Relaxed structures from a DFT study of an ordered monolayer of the alkene C12H7F17 (Ge-H* + R-CH=CH2 → Ge-CH2CH2R*, R = 1H,1H,2H,2H-perfluorodecyl) on Ge(100)-(2×1), with one H on each dimer atom; 3.13 molecules per nm², 2 per cell

They can include metastable forms, forms that only their symmetry keeps from distorting, and reference structures, such as a clean host or a free molecule. Many lattices were held, and may come from another functional. Learned potentials proposed many of the starting structures, and made any amorphous part.

A free molecule (12 C, 17 F and 7 H atoms), relaxed in rev-vdW-DF2:
36
pbc="F F F"
C 0.273 -0.675 -7.116
C -0.481 -0.127 -6.161
C 0.056 0.565 -4.944
C -0.343 -0.186 -3.662
C 0.132 0.525 -2.414
F -0.377 1.808 -2.366
F 1.513 0.637 -2.406
C -0.28 -0.198 -1.095
F 0.041 -1.525 -1.217
F -1.644 -0.098 -0.97
C 0.386 0.338 0.218
F 1.668 -0.134 0.275
F 0.421 1.7 0.187
C -0.364 -0.104 1.526
F -0.754 -1.406 1.396
F -1.474 0.679 1.675
C 0.51 0.02 2.824
F 1.218 1.186 2.773
F 1.383 -1.028 2.864
C -0.337 0.015 4.146
F -0.902 1.247 4.309
F -1.333 -0.913 4.035
C 0.504 -0.323 5.424
F 0.742 -1.664 5.453
F 1.697 0.341 5.37
C -0.186 0.063 6.773
F -0.227 1.402 6.934
F 0.525 -0.469 7.793
F -1.446 -0.428 6.82
H 1.365 -0.641 -7.067
H -0.169 -1.171 -7.981
H -1.574 -0.182 -6.241
H 1.153 0.638 -5.004
H -0.341 1.594 -4.893
H 0.081 -1.201 -3.666
H -1.439 -0.285 -3.594

A free molecule (12 C, 17 F and 7 H atoms), relaxed in rev-vdW-DF2:
36
pbc="F F F"
C -1.26 -0.103 -6.431
C 0.051 0.091 -6.27
C 0.794 0.188 -4.969
C -0.086 0.01 -3.732
C 0.706 0.137 -2.45
F 1.701 -0.825 -2.383
F 1.331 1.368 -2.389
C -0.171 -0.014 -1.17
F -1.009 1.072 -1.105
F -0.942 -1.139 -1.31
C 0.606 -0.133 0.187
F 1.097 -1.404 0.294
F 1.65 0.743 0.191
C -0.287 0.164 1.445
F -1.511 -0.413 1.269
F -0.445 1.516 1.557
C 0.322 -0.38 2.787
F 0.112 -1.727 2.846
F 1.666 -0.14 2.794
C -0.303 0.281 4.067
F 0.238 1.524 4.225
F -1.651 0.408 3.89
C -0.058 -0.543 5.377
F -0.905 -1.611 5.392
F 1.231 -0.997 5.393
C -0.288 0.259 6.699
F 0.675 1.186 6.882
F -1.494 0.871 6.678
F -0.257 -0.603 7.741
H -1.702 -0.154 -7.427
H -1.948 -0.218 -5.59
H 0.679 0.198 -7.161
H 1.308 1.164 -4.924
H 1.6 -0.568 -4.961
H -0.883 0.77 -3.705
H -0.57 -0.979 -3.737

A slab (24 C, 34 F, 28 Ge and 26 H atoms), relaxed in rev-vdW-DF2 with the first 16 atoms held:
112
Lattice="5.6567 -5.6567 0 5.6567 5.6567 0 0 0 48" pbc="T T F"
H 4.811 -3.675 1
H 6.503 -1.982 1
H 1.98 -0.848 1.007
H 7.639 -0.846 1
H 3.677 0.848 1.007
H 9.331 0.846 1
H 4.808 1.98 1.007
H 6.505 3.677 1.007
Ge 5.657 -2.828 1.937
Ge 2.828 0 1.937
Ge 8.485 0 1.937
Ge 5.657 2.828 1.937
Ge 4.243 -1.414 3.352
Ge 1.414 1.414 3.352
Ge 7.071 1.414 3.352
Ge 4.243 4.243 3.352
Ge 8.467 -2.805 4.787
Ge 5.684 -0.018 4.792
Ge 11.29 0.015 4.804
Ge 8.5 2.805 4.797
Ge 4.254 1.428 6.15
Ge 7.06 4.225 6.177
Ge 7.079 -1.414 6.308
Ge 9.888 1.411 6.323
Ge 2.843 0.003 7.527
Ge 5.642 2.821 7.603
Ge 5.661 -2.822 7.788
Ge 8.477 -0.011 7.827
Ge 4.182 -1.319 9.113
Ge 1.492 1.326 9.091
Ge 6.964 1.449 9.181
Ge 4.315 4.175 9.197
Ge 2.316 -2.303 10.367
Ge 0.575 -0.522 10.436
Ge 3.32 2.285 10.439
Ge 5.096 0.497 10.518
H 4.999 -3.781 11.826
H 2.692 -2.616 11.845
H 2.868 2.658 11.888
H 5.951 -1.155 12.24
C 0.459 0.073 12.326
C 5.501 -0.156 12.376
H 1.458 0.502 12.533
C 5.023 -4.562 12.61
H 9.694 0.592 12.576
H 7.357 0.911 12.614
H 5.372 2.577 12.709
H 4.526 -0.303 12.874
H 6.006 4.847 12.973
C 6.432 0.74 13.194
C 5.846 2.103 13.588
H 3.67 -2.405 13.706
H 6.104 -3.229 13.929
H 6.668 2.768 13.897
C 5.234 -3.909 13.979
H 6.741 0.2 14.11
F 9.243 -1.687 14.17
C 3.996 -3.148 14.453
H 3.952 1.41 14.478
H 8.819 1.809 14.614
H 5.482 -4.686 14.721
C 4.838 2.014 14.743
C 4.343 3.38 15.176
F 5.405 4.237 15.416
F 5.15 -1.361 15.485
F 2.482 -0.884 15.516
H 5.312 1.532 15.614
C 4.274 -2.409 15.74
F 7.928 -2.867 16.171
F 8.569 0.022 16.189
C 3 -1.8 16.405
C 3.48 3.367 16.474
F 7.742 2.848 16.562
F 4.888 -3.236 16.656
C 8.888 -0.901 17.15
F 4.124 2.597 17.402
F 4.015 0.003 17.537
F 6.565 -0.623 17.584
F 1.336 0.343 17.664
C 3.222 -1.082 17.782
F 10.043 -0.511 17.756
C 7.733 -0.913 18.222
C 1.923 -0.567 18.495
F 3.872 -1.927 18.629
F 6.733 4.036 18.691
F 7.638 -2.154 18.774
F 8.41 1.286 18.855
C 7.935 0.12 19.381
F 5.887 1.325 19.407
F 5.832 -4.233 19.74
F 3.059 1.134 19.732
C 2.181 0.104 19.897
F 8.855 -0.385 20.249
C 6.611 0.446 20.158
F 5.889 -0.702 20.317
C 0.885 0.643 20.607
F 2.741 -0.825 20.725
F 5.785 5.219 20.955
F 7.74 2.1 21.445
F 7.554 -3.077 21.604
C 6.85 1.071 21.571
F 5.015 2.637 21.571
F 4.807 -2.835 21.827
C 6.804 -4.177 21.906
C 5.573 1.631 22.274
F 7.372 0.12 22.398
F 4.662 0.645 22.435
C 5.515 -3.658 22.629
F 1.829 0.707 22.8
F 4.726 -4.682 23.02
F 5.926 2.101 23.492
F 5.899 -2.965 23.725

A slab (24 C, 34 F, 28 Ge and 26 H atoms), relaxed in rev-vdW-DF2 with the first 16 atoms held:
112
Lattice="5.6567 -5.6567 0 5.6567 5.6567 0 0 0 48" pbc="T T F"
H 4.811 -3.675 1
H 6.503 -1.982 1
H 1.98 -0.848 1.007
H 7.639 -0.846 1
H 3.677 0.848 1.007
H 9.331 0.846 1
H 4.808 1.98 1.007
H 6.505 3.677 1.007
Ge 5.657 -2.828 1.937
Ge 2.828 0 1.937
Ge 8.485 0 1.937
Ge 5.657 2.828 1.937
Ge 4.243 -1.414 3.352
Ge 1.414 1.414 3.352
Ge 7.071 1.414 3.352
Ge 4.243 4.243 3.352
Ge 2.85 -2.844 4.8
Ge 8.464 -2.803 4.794
Ge 5.676 -0.025 4.793
Ge 11.286 0.021 4.794
Ge 1.408 -1.406 6.163
Ge 4.24 1.413 6.154
Ge 7.069 -1.414 6.319
Ge 9.896 1.41 6.323
Ge 2.802 0.033 7.562
Ge 5.67 2.806 7.555
Ge 5.662 -2.834 7.813
Ge 8.48 -0.004 7.82
Ge 4.145 -1.329 9.093
Ge 4.309 4.121 9.115
Ge 1.488 1.351 9.197
Ge 7.003 1.5 9.175
Ge 5.104 0.503 10.422
Ge 6.161 5.099 10.419
Ge 2.341 -2.284 10.464
Ge 3.351 2.323 10.528
H 5.478 -0.021 11.849
H 5.704 5.475 11.864
H 3.693 -3.644 12.104
C 2.936 -2.857 12.282
H 7.775 -1.999 12.333
C 8.733 -2.55 12.359
H 6.773 1.648 12.448
H 3.879 3.861 12.419
H 3.447 -2.015 12.781
H 1.504 0.837 13.042
C 7.419 2.263 13.098
H 3.942 1.41 13.411
H 6.79 3.101 13.447
C 3.148 2.167 13.563
H 8.502 0.585 13.938
C 1.828 1.465 13.889
H 6.7 -3.43 14.046
H 6.017 0.203 14.222
C 7.838 1.396 14.288
H 3.455 2.757 14.447
F 5.758 4.835 14.736
H 2.676 -0.227 14.98
C 6.593 0.797 14.953
H 8.413 1.988 15.02
C 1.98 0.613 15.153
H 5.935 1.599 15.326
F 7.735 -1.159 15.691
C 0.678 0.036 15.667
F 5.412 -4.622 15.895
F 5.058 -1.541 15.905
H 2.405 1.226 15.965
C 6.938 -0.102 16.115
F 7.422 3.871 16.714
C 5.683 -0.718 16.815
F 4.721 3.375 16.806
C 0.888 -0.763 16.996
F 4.827 0.311 17.108
F 7.66 0.595 17.057
C 5.279 4.274 17.68
F 6.846 -2.523 17.835
F 4.168 -3.088 17.949
F 10.044 -0.384 17.919
F 1.483 0.089 17.886
C 5.96 -1.523 18.13
C 4.693 -2.168 18.806
F 6.431 2.503 18.783
F 3.679 2.059 18.907
F 3.771 -1.184 19.022
F 6.533 -0.672 19.027
C 5.565 3.528 19.038
C 4.288 2.943 19.75
F 6.155 4.408 19.897
F 5.916 -3.853 19.963
F 9.087 -1.686 20.009
F 8.833 1.235 20.033
C 4.993 -2.871 20.182
C 3.74 -3.515 20.881
F 5.488 1.205 20.87
F 5.515 -1.947 21.038
F 2.82 0.599 20.984
F 2.832 -2.527 21.142
C 4.589 2.204 21.107
C 3.334 1.566 21.796
F 8.044 -3.128 21.999
F 10.589 0.392 21.997
F 5.138 3.099 21.98
F 7.841 -0.102 22.175
C 9.716 1.413 22.233
C 8.472 0.797 22.96
F 4.632 -3.361 23.102
F 4.571 -0.047 23.094
C 3.613 0.901 23.187
F 7.595 1.758 23.322
F 2.468 0.318 23.61
F 8.906 0.166 24.075
F 3.992 1.822 24.098

A slab (24 C, 34 F, 28 Ge and 26 H atoms), relaxed in rev-vdW-DF2 with the first 16 atoms held:
112
Lattice="5.6567 -5.6567 0 5.6567 5.6567 0 0 0 48" pbc="T T F"
H 4.811 -3.675 1
H 6.503 -1.982 1
H 1.98 -0.848 1.007
H 7.639 -0.846 1
H 3.677 0.848 1.007
H 9.331 0.846 1
H 4.808 1.98 1.007
H 6.505 3.677 1.007
Ge 5.657 -2.828 1.937
Ge 2.828 0 1.937
Ge 8.485 0 1.937
Ge 5.657 2.828 1.937
Ge 4.243 -1.414 3.352
Ge 1.414 1.414 3.352
Ge 7.071 1.414 3.352
Ge 4.243 4.243 3.352
Ge 2.852 -2.847 4.797
Ge 8.467 -2.805 4.794
Ge 5.679 -0.028 4.795
Ge 11.286 0.021 4.795
Ge 1.412 -1.411 6.158
Ge 4.247 1.413 6.155
Ge 7.076 -1.416 6.322
Ge 9.896 1.413 6.325
Ge 2.804 0.028 7.555
Ge 5.681 2.803 7.558
Ge 5.664 -2.834 7.816
Ge 8.485 -0.004 7.824
Ge 4.148 -1.323 9.093
Ge 4.324 4.125 9.112
Ge 1.489 1.341 9.188
Ge 7.01 1.499 9.186
Ge 5.095 0.513 10.43
Ge 6.173 5.094 10.435
Ge 2.36 -2.289 10.475
Ge 3.344 2.331 10.505
H 5.432 -0.002 11.868
H 5.721 5.473 11.879
H 3.835 -3.548 12.106
H 7.59 -2.049 12.19
C 2.989 -2.861 12.287
C 8.606 -2.477 12.285
H 9.312 -1.63 12.321
H 7.051 1.353 12.382
H 3.378 -1.982 12.831
C 7.518 2.104 13.043
H 2.248 0.353 13.235
H 6.689 -4.02 13.291
H 6.726 2.839 13.279
H 4.064 1.869 13.611
C 3.071 2.352 13.561
C 1.975 1.291 13.751
H 8.684 0.604 14.093
H 6.206 0.068 14.233
C 7.939 1.384 14.327
H 8.692 -2.603 14.413
F 5.467 5.376 14.723
C 6.689 0.754 14.952
H 8.409 2.084 15.038
C 1.743 1.044 15.247
H 5.959 1.543 15.198
F 1.661 -1.335 15.342
C 0.915 -0.183 15.555
H 6.903 -3.736 15.694
H 2.7 0.918 15.776
F 5.153 -1.523 15.914
F 7.827 -1.08 15.976
C 6.962 -0.021 16.217
F 4.707 3.523 16.649
C 5.659 -0.628 16.832
C 0.396 -0.193 17.031
F 4.751 0.393 16.967
F 5.049 -4.921 17.108
F 7.567 0.781 17.154
C 5.539 4.088 17.582
F 6.62 3.274 17.745
F 1.424 0.216 17.838
F 3.758 -2.578 17.94
F 6.605 -2.443 18.028
C 5.798 -1.353 18.212
F 3.54 2.169 18.716
C 4.435 -1.814 18.847
F 9.302 -0.734 18.763
C 4.777 4.189 18.954
F 3.706 -0.694 19.113
F 6.394 -0.502 19.092
C 4.365 2.815 19.593
F 5.489 2.067 19.786
F 5.594 4.839 19.835
F 5.309 -3.757 19.91
F 8.294 1.675 19.994
C 4.587 -2.632 20.179
C 3.228 -3.08 20.831
F 8.173 -1.932 20.805
F 2.177 1.045 20.764
F 2.406 -1.999 20.969
C 3.618 2.938 20.971
F 5.272 -1.87 21.08
C 3.136 1.574 21.576
F 4.188 0.707 21.653
F 4.454 3.532 21.872
F 7.192 0.374 22.074
F 9.936 0.887 22.166
C 9.042 1.917 22.244
C 7.72 1.341 22.854
C 2.525 1.67 23.014
F 6.803 2.319 23.023
F 7.171 -3.09 23.058
F 3.854 -2.809 23.125
F 2.038 0.452 23.346
F 3.464 2.021 23.918
F 8.01 0.806 24.063

A slab (28 Ge and 12 H atoms), relaxed in rev-vdW-DF2 with the first 16 atoms held:
40
Lattice="5.6567 -5.6567 0 5.6567 5.6567 0 0 0 48" pbc="T T F"
H 4.811 -3.675 1
H 6.503 -1.982 1
H 1.98 -0.848 1.007
H 7.639 -0.846 1
H 3.677 0.848 1.007
H 9.331 0.846 1
H 4.808 1.98 1.007
H 6.505 3.677 1.007
Ge 5.657 -2.828 1.937
Ge 2.828 0 1.937
Ge 8.485 0 1.937
Ge 5.657 2.828 1.937
Ge 4.243 -1.414 3.352
Ge 1.414 1.414 3.352
Ge 7.071 1.414 3.352
Ge 4.243 4.243 3.352
Ge 5.635 -5.635 4.796
Ge 2.849 -2.85 4.796
Ge 8.463 -2.806 4.796
Ge 5.68 -0.022 4.796
Ge 1.415 -1.414 6.161
Ge 4.244 1.416 6.16
Ge 4.242 -4.241 6.322
Ge 7.072 -1.413 6.323
Ge 2.831 0 7.563
Ge 5.657 2.83 7.564
Ge 5.657 -2.827 7.819
Ge 8.486 0.001 7.82
Ge 4.165 -1.328 9.153
Ge 1.496 1.333 9.15
Ge 6.991 1.498 9.152
Ge 4.326 4.164 9.154
Ge 2.306 -2.3 10.454
Ge 0.531 -0.524 10.455
Ge 5.131 0.532 10.456
Ge 3.352 2.304 10.454
H 2.7 -2.696 11.906
H 0.136 -0.128 11.907
H 5.525 0.135 11.908
H 2.955 2.698 11.906
